Relaxed structures: P42/mnm ZnF2(101) on R3m MoS2(0001)

2 cells of ZnF2(101) on 6 of MoS2(0001), with [10-1] along [10-10]; the film is strained by +1.8% and −2.3% in the plane and +0.2% along its normal. The learned potential PET-MAD placed the film on the substrate, for up to three pairs of terminations. DFT then relaxed up to 6 Å on each side of the interface, with the rest of the substrate held and the rest of the film rigid, and the same atoms of each slab alone.

The interface (56 F, 24 Mo, 48 S and 28 Zn atoms), relaxed in r2SCAN+rVV10:
156
Lattice="0 5.5037 0 -9.5327 0 0 0 0 56" pbc="T T F"
S -7.946 0.926 7.412
S -4.768 0.926 7.412
S -1.591 0.926 7.412
S -6.357 3.678 7.412
S -3.18 3.678 7.412
S -0.002 3.678 7.412
Mo -6.358 0.008 8.967
Mo -3.18 0.008 8.967
Mo -0.003 0.008 8.967
Mo -7.946 2.76 8.967
Mo -4.769 2.76 8.967
Mo -1.591 2.76 8.967
S -7.946 0.927 10.521
S -4.768 0.927 10.521
S -1.591 0.927 10.521
S -6.357 3.679 10.521
S -3.179 3.679 10.521
S -0.002 3.679 10.521
S -6.355 0 13.556
S -3.178 0 13.556
S 0 0 13.556
S -7.944 2.752 13.556
S -4.766 2.752 13.556
S -1.589 2.752 13.556
Mo -6.355 1.835 15.11
Mo -3.178 1.835 15.11
Mo 0 1.835 15.11
Mo -7.944 4.586 15.11
Mo -4.766 4.586 15.11
Mo -1.589 4.586 15.11
S -6.355 0 16.665
S -3.178 0 16.665
S 0 0 16.665
S -7.944 2.752 16.665
S -4.766 2.752 16.665
S -1.589 2.752 16.665
S -6.355 1.835 19.759
S -3.178 1.835 19.759
S 0 1.835 19.759
S -7.944 4.586 19.759
S -4.766 4.586 19.759
S -1.589 4.586 19.759
Mo -7.944 0.917 21.313
Mo -4.766 0.917 21.313
Mo -1.589 0.917 21.313
Mo -6.355 3.669 21.313
Mo -3.178 3.669 21.313
Mo 0 3.669 21.313
S -6.355 1.835 22.868
S -3.178 1.835 22.868
S 0 1.835 22.868
S -7.944 4.586 22.868
S -4.766 4.586 22.868
S -1.589 4.586 22.868
S -7.933 0.908 25.944
S -4.768 0.916 25.944
S -1.583 0.903 25.924
S -9.524 3.658 25.927
S -6.348 3.67 25.95
S -3.179 3.655 25.934
Mo -7.941 2.743 27.49
Mo -4.759 2.749 27.504
Mo -1.583 2.738 27.479
Mo -9.53 5.493 27.485
Mo -6.351 5.502 27.508
Mo -3.17 5.491 27.479
S -4.739 0.914 29.034
S -1.592 0.902 29.029
S -9.53 3.655 29.02
S -7.953 0.912 29.064
S -6.364 3.668 29.051
S -3.155 3.661 29.055
F -5.654 2.13 31.572
F -0.82 2.218 31.553
F -4.967 4.88 31.551
F -0.281 4.974 31.569
Zn -8.97 1.041 32.255
Zn -4.246 1.002 32.275
Zn -6.388 3.765 32.255
Zn -1.646 3.784 32.276
F -7.999 2.734 32.91
F -3.243 2.71 32.902
F -7.374 5.474 32.891
F -2.636 5.474 32.922
F -4.989 1.151 34.14
F -0.214 1.153 34.122
F -5.637 3.904 34.127
F -0.876 3.904 34.135
Zn -6.533 0.078 34.799
Zn -1.757 0.088 34.8
Zn -8.864 2.832 34.799
Zn -4.094 2.836 34.798
F -7.386 1.737 35.566
F -2.616 1.743 35.566
F -8.009 4.49 35.564
F -3.238 4.492 35.566
F -5.617 0.145 36.642
F -0.85 0.145 36.642
F -5.008 2.896 36.639
F -0.242 2.896 36.639
Zn -6.505 1.792 37.412
Zn -1.739 1.792 37.412
Zn -8.886 4.543 37.409
Zn -4.12 4.543 37.409
F -7.997 0.683 38.182
F -3.231 0.683 38.182
F -7.391 3.438 38.182
F -2.625 3.438 38.182
F -5.008 4.597 39.249
F -0.242 4.597 39.249
F -5.617 1.846 39.251
F -0.85 1.846 39.251
Zn -8.886 0.74 40.019
Zn -4.12 0.74 40.019
Zn -6.505 3.493 40.022
Zn -1.739 3.493 40.022
F -7.997 2.384 40.791
F -3.231 2.384 40.791
F -7.391 5.139 40.792
F -2.625 5.139 40.792
F -5.008 0.794 41.859
F -0.242 0.794 41.859
F -5.617 3.547 41.861
F -0.85 3.547 41.861
Zn -8.886 2.441 42.628
Zn -4.12 2.441 42.628
Zn -6.505 5.194 42.632
Zn -1.739 5.194 42.632
F -7.391 1.337 43.402
F -2.625 1.337 43.402
F -7.997 4.085 43.401
F -3.231 4.085 43.401
F -5.001 2.494 44.473
F -0.235 2.494 44.473
F -5.622 5.249 44.475
F -0.856 5.249 44.475
Zn -6.472 1.398 45.248
Zn -1.706 1.398 45.248
Zn -8.921 4.148 45.246
Zn -4.154 4.148 45.246
F -8.005 0.308 45.92
F -3.238 0.308 45.92
F -7.387 3.062 45.921
F -2.621 3.062 45.921
F -5.6 1.522 47.132
F -0.834 1.522 47.132
F -5.024 4.272 47.131
F -0.257 4.272 47.131
Zn -8.752 0.439 47.78
Zn -3.986 0.439 47.78
Zn -6.641 3.193 47.781
Zn -1.875 3.193 47.781
F -7.977 2.009 48.553
F -3.21 2.009 48.553
F -7.416 4.761 48.557
F -2.649 4.761 48.557

The strained slab of P42/mnm ZnF2(101) alone (56 F and 28 Zn atoms), relaxed in r2SCAN+rVV10:
84
Lattice="0 5.5037 0 -9.5327 0 0 0 0 30.24" pbc="T T F"
F -5.59 2.228 6.585
F -0.823 2.228 6.584
F -5.024 4.981 6.584
F -0.258 4.98 6.583
Zn -9.016 1.045 7.356
Zn -4.25 1.045 7.356
Zn -6.362 3.797 7.359
Zn -1.596 3.797 7.359
F -7.977 2.711 8.008
F -3.211 2.711 8.008
F -7.403 5.464 8.009
F -2.637 5.463 8.009
F -5 1.171 9.22
F -0.234 1.171 9.22
F -5.615 3.924 9.22
F -0.848 3.924 9.22
Zn -6.533 0.083 9.896
Zn -1.766 0.083 9.896
Zn -8.85 2.834 9.894
Zn -4.084 2.834 9.894
F -7.383 1.734 10.668
F -2.617 1.734 10.668
F -8 4.485 10.667
F -3.234 4.485 10.667
F -5.614 0.142 11.741
F -0.847 0.142 11.741
F -5.005 2.892 11.739
F -0.239 2.892 11.739
Zn -6.502 1.788 12.512
Zn -1.736 1.788 12.512
Zn -8.883 4.539 12.509
Zn -4.117 4.539 12.509
F -7.994 0.68 13.282
F -3.228 0.68 13.282
F -7.388 3.435 13.282
F -2.622 3.435 13.282
F -5.005 4.593 14.349
F -0.239 4.593 14.349
F -5.614 1.843 14.351
F -0.847 1.843 14.351
Zn -8.883 0.737 15.119
Zn -4.117 0.737 15.119
Zn -6.502 3.49 15.122
Zn -1.736 3.49 15.122
F -7.994 2.381 15.891
F -3.228 2.381 15.891
F -7.388 5.136 15.892
F -2.622 5.136 15.892
F -5.005 0.79 16.959
F -0.239 0.79 16.959
F -5.614 3.544 16.96
F -0.847 3.544 16.96
Zn -8.883 2.438 17.728
Zn -4.117 2.438 17.728
Zn -6.502 5.19 17.731
Zn -1.736 5.19 17.731
F -7.388 1.333 18.502
F -2.622 1.333 18.502
F -7.994 4.082 18.501
F -3.228 4.082 18.501
F -4.998 2.491 19.573
F -0.232 2.491 19.573
F -5.619 5.246 19.575
F -0.853 5.246 19.575
Zn -6.469 1.394 20.348
Zn -1.703 1.394 20.348
Zn -8.918 4.144 20.346
Zn -4.151 4.144 20.346
F -8.002 0.304 21.02
F -3.235 0.304 21.02
F -7.384 3.059 21.021
F -2.618 3.059 21.021
F -5.597 1.519 22.232
F -0.831 1.519 22.232
F -5.021 4.269 22.231
F -0.254 4.269 22.231
Zn -8.749 0.435 22.88
Zn -3.982 0.435 22.88
Zn -6.638 3.19 22.881
Zn -1.871 3.19 22.881
F -7.974 2.005 23.653
F -3.207 2.005 23.653
F -7.413 4.757 23.657
F -2.646 4.757 23.657
